Relaxed structures: P63/mmc Pt2Si3(10-10) on Pna21 CdP2(100)

3 cells of Pt2Si3(10-10) on 5 of CdP2(100), with [1-210] along [012]; the film is strained by +1.5% and −2.1% in the plane and +0.6% along its normal. The learned potential PET-MAD placed the film on the substrate, for up to three pairs of terminations. DFT then relaxed up to 6 Å on each side of the interface, with the rest of the substrate held and the rest of the film rigid, and the same atoms of each slab alone.

The interface (40 Cd, 80 P, 48 Pt and 72 Si atoms), relaxed in r2SCAN+rVV10:
240
Lattice="-10.3401 5.4024 0 -5.1701 -10.8047 0 0 0 44.8" pbc="T T F"
P -5.818 -8.306 6.515
P -10.988 -2.904 6.515
P -5.818 -2.904 6.515
P -10.988 2.499 6.515
P -5.818 2.499 6.515
Cd -12.715 -4.758 6.801
Cd -7.545 -4.758 6.801
Cd -2.375 -4.758 6.801
Cd -7.545 0.645 6.801
Cd -2.375 0.645 6.801
P -12.099 -6.962 7.808
P -6.929 -6.962 7.808
P -12.099 -1.56 7.808
P -6.929 -1.56 7.808
P -1.759 -1.56 7.808
P -4.46 -9.308 7.96
P -9.63 -3.906 7.96
P -4.46 -3.906 7.96
P -9.63 1.497 7.96
P -4.46 1.497 7.96
P -8.552 -7.787 9.066
P -13.722 -2.385 9.066
P -8.552 -2.385 9.066
P -3.382 -2.385 9.066
P -8.552 3.017 9.066
Cd -10.326 -5.959 9.406
Cd -5.156 -5.959 9.406
Cd -10.326 -0.557 9.406
Cd -5.156 -0.557 9.406
Cd -10.326 4.845 9.406
Cd -7.752 -8.645 11.3
Cd -12.922 -3.242 11.3
Cd -7.752 -3.242 11.3
Cd -2.582 -3.242 11.3
Cd -7.752 2.16 11.3
P -11.135 -5.085 11.634
P -5.965 -5.085 11.634
P -11.135 0.318 11.634
P -5.965 0.318 11.634
P -0.795 0.318 11.634
P -12.153 -6.628 12.758
P -6.983 -6.628 12.758
P -12.153 -1.226 12.758
P -6.983 -1.226 12.758
P -1.813 -1.226 12.758
P -14.738 -4.176 12.882
P -9.568 -4.176 12.882
P -4.398 -4.176 12.882
P -9.568 1.226 12.882
P -4.398 1.226 12.882
P -13.72 -5.72 14.006
P -8.55 -5.72 14.006
P -3.38 -5.72 14.006
P -8.55 -0.317 14.006
P -3.38 -0.317 14.006
Cd -10.337 -7.562 14.341
Cd -5.167 -7.562 14.341
Cd -10.337 -2.16 14.341
Cd -5.167 -2.16 14.341
Cd -10.337 3.242 14.341
Cd -12.922 -4.861 16.259
Cd -7.752 -4.861 16.259
Cd -2.582 -4.861 16.259
Cd -7.752 0.541 16.259
Cd -2.582 0.541 16.259
P -5.965 -8.421 16.594
P -11.135 -3.019 16.594
P -5.965 -3.019 16.594
P -11.135 2.384 16.594
P -5.965 2.384 16.594
P -12.153 -6.877 17.718
P -6.983 -6.877 17.718
P -12.153 -1.475 17.718
P -6.983 -1.475 17.718
P -1.813 -1.475 17.718
P -14.738 -3.927 17.842
P -9.568 -3.927 17.842
P -4.398 -3.927 17.842
P -9.568 1.475 17.842
P -4.398 1.475 17.842
P -8.55 -7.786 18.966
P -13.72 -2.384 18.966
P -8.55 -2.384 18.966
P -3.38 -2.384 18.966
P -8.55 3.019 18.966
Cd -10.337 -5.943 19.301
Cd -5.167 -5.944 19.301
Cd -10.337 -0.541 19.301
Cd -5.167 -0.541 19.301
Cd -10.337 4.861 19.301
Cd -7.65 1.854 20.991
Cd -7.69 -8.622 21.202
Cd -7.815 -3.199 21.288
Cd -2.655 -3.205 21.273
P -11.135 -4.827 21.382
Cd -13.019 -3.025 21.363
P -5.894 -4.973 21.56
P -5.921 0.058 21.584
P -0.816 0.293 21.589
P -11.112 0.366 21.559
P -12.315 -6.505 22.029
P -6.945 -6.572 22.605
P -4.41 1.185 22.673
P -9.459 1.313 22.709
P -9.678 -4.108 22.846
P -1.892 -1.182 22.765
P -12.128 -1.097 22.811
P -4.447 -3.971 22.941
P -7.033 -1.257 22.894
P -14.891 -4.22 23.001
P -13.613 -5.923 23.628
Cd -5.803 2.963 23.702
P -8.379 -5.492 23.885
P -3.333 -0.1 24.041
P -3.186 -5.396 24.108
P -8.437 -0.06 24.072
Cd -10.38 3.173 24.156
Cd -5.164 -6.96 24.444
Cd -10.285 -1.928 24.436
Cd -6.018 -2.676 24.894
Si -5.581 -9.556 25.233
Si -9.137 -6.887 25.557
Si -12.696 -5.535 25.685
Pt -2.72 1.166 25.981
Si -3.993 -1.008 26.117
Si -7.458 0.962 26.09
Si -12.855 -1.147 26.333
Pt -6.252 3.054 26.305
Pt -13.938 -3.28 26.375
Si -5.826 -4.938 26.499
Si -9.393 -3.11 26.551
Si -10.836 2.722 26.582
Pt -6.992 -7.096 26.651
Pt -9.718 4.909 26.682
Pt -10.538 -5.206 26.753
Pt -6.109 -0.712 27.21
Si -4.875 1.33 27.268
Si -11.886 -3.434 27.542
Pt -2.718 -2.499 27.491
Si -1.626 -0.411 27.47
Pt -9.435 1.019 27.54
Si -8.327 3.14 27.545
Si -8.289 -5.361 27.602
Pt -7.216 -3.213 27.568
Pt -10.747 -1.339 27.569
Si -4.837 -7.113 27.658
Pt -3.738 -5.006 27.755
Si -7.505 -8.71 28.43
Si -8.334 -1.096 28.464
Si -11.754 0.916 28.501
Si -10.967 -6.83 28.645
Si -14.367 -4.523 28.619
Si -4.951 -2.873 28.575
Si -5.707 -0.086 29.537
Pt -4.478 2.002 29.605
Pt -12.195 -4.402 29.735
Si -10.996 -2.256 29.745
Si -2.255 -1.845 29.75
Pt -1.096 0.266 29.737
Pt -5.283 -8.031 29.818
Pt -8.784 -6.199 29.82
Si -7.575 -4.079 29.78
Si -9.105 1.762 29.793
Si -4.14 -5.906 29.885
Pt -7.908 3.825 29.866
Pt -4.427 -1.706 30.815
Pt -7.79 0.049 30.81
Pt -11.286 1.868 30.844
Si -6.627 -6.344 30.893
Si -10.066 -4.518 30.897
Pt -5.444 -4.212 30.908
Si -13.467 -2.766 30.901
Pt -8.882 -2.416 30.883
Pt -12.32 -0.643 30.913
Si -3.251 0.382 30.882
Si -6.566 2.124 30.871
Si -10.118 4.002 30.878
Si -5.768 -9.292 31.975
Si -9.214 -7.491 31.975
Si -12.661 -5.691 31.975
Si -3.181 -3.89 32.024
Si -6.628 -2.09 32.024
Si -10.075 -0.289 32.024
Pt -6.956 -7.142 33.137
Pt -10.402 -5.342 33.137
Si -5.844 -4.994 33.13
Pt -13.849 -3.541 33.137
Si -9.291 -3.193 33.13
Si -12.738 -1.392 33.13
Si -3.967 -0.979 33.123
Si -7.414 0.822 33.123
Pt -2.857 1.171 33.123
Si -10.861 2.623 33.123
Pt -6.303 2.971 33.123
Pt -9.75 4.772 33.123
Pt -3.707 -5.134 34.249
Pt -7.154 -3.333 34.249
Pt -10.601 -1.532 34.249
Si -1.535 -0.49 34.249
Si -4.982 1.311 34.249
Si -8.429 3.112 34.249
Si -4.83 -7.282 34.259
Si -8.277 -5.482 34.259
Si -11.724 -3.681 34.259
Pt -2.655 -2.638 34.251
Pt -6.102 -0.837 34.251
Pt -9.549 0.964 34.251
Si -7.485 -8.382 35.435
Si -10.932 -6.581 35.435
Si -14.378 -4.78 35.435
Si -4.905 -2.989 35.372
Si -8.352 -1.188 35.372
Si -11.798 0.613 35.372
Pt -5.193 -8.046 36.487
Pt -8.64 -6.245 36.487
Si -4.129 -5.893 36.496
Pt -12.086 -4.444 36.487
Si -7.576 -4.092 36.496
Si -11.022 -2.292 36.496
Si -2.226 -1.866 36.492
Si -5.673 -0.066 36.492
Pt -1.163 0.287 36.474
Si -9.12 1.735 36.492
Pt -4.61 2.087 36.474
Pt -8.057 3.888 36.474
Si -6.517 -6.365 37.575
Si -9.964 -4.564 37.575
Pt -5.457 -4.224 37.612
Si -13.411 -2.764 37.575
Pt -8.904 -2.423 37.612
Pt -4.343 -1.734 37.609
Pt -12.35 -0.622 37.612
Pt -7.79 0.067 37.609
Si -3.286 0.409 37.567
Pt -11.237 1.867 37.609
Si -6.732 2.21 37.567
Si -10.179 4.011 37.567
Si -3.175 -3.878 38.353
Si -6.621 -2.078 38.353
Si -10.068 -0.277 38.353

The strained slab of P63/mmc Pt2Si3(10-10) alone (48 Pt and 72 Si atoms), relaxed in r2SCAN+rVV10:
120
Lattice="-10.3401 5.4024 0 -5.1701 -10.8047 0 0 0 25.92" pbc="T T F"
Si -5.756 -9.276 6.529
Si -9.202 -7.473 6.53
Si -12.65 -5.674 6.53
Pt -6.971 -7.126 7.447
Pt -10.418 -5.325 7.445
Si -5.869 -5.013 7.367
Pt -13.864 -3.524 7.442
Si -9.317 -3.212 7.366
Si -12.763 -1.411 7.364
Si -3.922 -0.938 7.36
Si -7.368 0.862 7.361
Pt -2.82 1.175 7.439
Si -10.815 2.663 7.363
Pt -6.266 2.976 7.44
Pt -9.713 4.777 7.444
Si -4.826 -7.227 8.47
Si -8.275 -5.426 8.471
Pt -3.727 -5.1 8.501
Si -11.722 -3.625 8.47
Pt -7.175 -3.298 8.501
Pt -2.618 -2.652 8.497
Pt -10.622 -1.498 8.501
Pt -6.064 -0.851 8.497
Si -1.518 -0.525 8.464
Pt -9.51 0.949 8.497
Si -4.963 1.275 8.463
Si -8.41 3.075 8.464
Si -4.896 -2.976 9.51
Si -8.342 -1.174 9.51
Si -11.788 0.629 9.51
Si -7.48 -8.379 9.569
Si -10.927 -6.577 9.569
Si -14.373 -4.773 9.569
Pt -5.25 -8.028 10.732
Pt -8.698 -6.227 10.732
Si -4.109 -5.901 10.698
Pt -12.145 -4.426 10.732
Si -7.556 -4.1 10.698
Si -11.002 -2.299 10.698
Si -2.237 -1.852 10.694
Si -5.683 -0.052 10.694
Pt -1.095 0.275 10.723
Si -9.13 1.75 10.694
Pt -4.541 2.075 10.723
Pt -7.988 3.876 10.724
Si -6.558 -6.349 11.848
Si -10.005 -4.548 11.848
Pt -5.418 -4.223 11.81
Si -13.451 -2.747 11.849
Pt -8.864 -2.422 11.81
Pt -4.374 -1.728 11.807
Pt -12.311 -0.621 11.81
Pt -7.821 0.073 11.807
Si -3.234 0.397 11.84
Pt -11.268 1.874 11.807
Si -6.681 2.198 11.84
Si -10.127 3.999 11.839
Si -5.758 -9.279 12.932
Si -9.205 -7.478 12.932
Si -12.652 -5.677 12.932
Si -3.172 -3.877 12.981
Si -6.619 -2.077 12.981
Si -10.066 -0.276 12.981
Pt -6.946 -7.129 14.095
Pt -10.393 -5.328 14.095
Si -5.835 -4.981 14.087
Pt -13.84 -3.528 14.095
Si -9.282 -3.18 14.087
Si -12.728 -1.379 14.087
Si -3.958 -0.966 14.081
Si -7.405 0.835 14.081
Pt -2.847 1.184 14.081
Si -10.851 2.636 14.081
Pt -6.294 2.985 14.081
Pt -9.741 4.785 14.081
Si -4.821 -7.269 15.217
Si -8.268 -5.469 15.217
Pt -3.698 -5.121 15.207
Si -11.715 -3.668 15.217
Pt -7.145 -3.32 15.207
Pt -2.646 -2.625 15.209
Pt -10.592 -1.519 15.207
Pt -6.093 -0.824 15.209
Si -1.526 -0.477 15.207
Pt -9.54 0.977 15.209
Si -4.973 1.324 15.207
Si -8.419 3.125 15.207
Si -4.896 -2.976 16.33
Si -8.342 -1.175 16.33
Si -11.789 0.626 16.33
Si -7.476 -8.369 16.392
Si -10.922 -6.568 16.392
Si -14.369 -4.767 16.392
Pt -5.184 -8.033 17.444
Pt -8.631 -6.232 17.444
Pt -12.077 -4.431 17.444
Si -2.217 -1.853 17.45
Si -5.664 -0.053 17.45
Pt -1.154 0.3 17.432
Si -9.111 1.748 17.45
Pt -4.601 2.101 17.432
Pt -8.048 3.901 17.432
Si -4.12 -5.88 17.454
Si -7.566 -4.079 17.454
Si -11.013 -2.279 17.454
Si -6.508 -6.352 18.533
Si -9.955 -4.551 18.533
Si -13.401 -2.75 18.533
Si -3.276 0.422 18.524
Si -6.723 2.223 18.524
Si -10.17 4.024 18.524
Pt -5.448 -4.211 18.57
Pt -8.894 -2.41 18.57
Pt -4.334 -1.721 18.567
Pt -12.341 -0.609 18.57
Pt -7.781 0.08 18.567
Pt -11.228 1.88 18.567
Si -3.165 -3.865 19.311
Si -6.612 -2.064 19.311
Si -10.059 -0.264 19.311
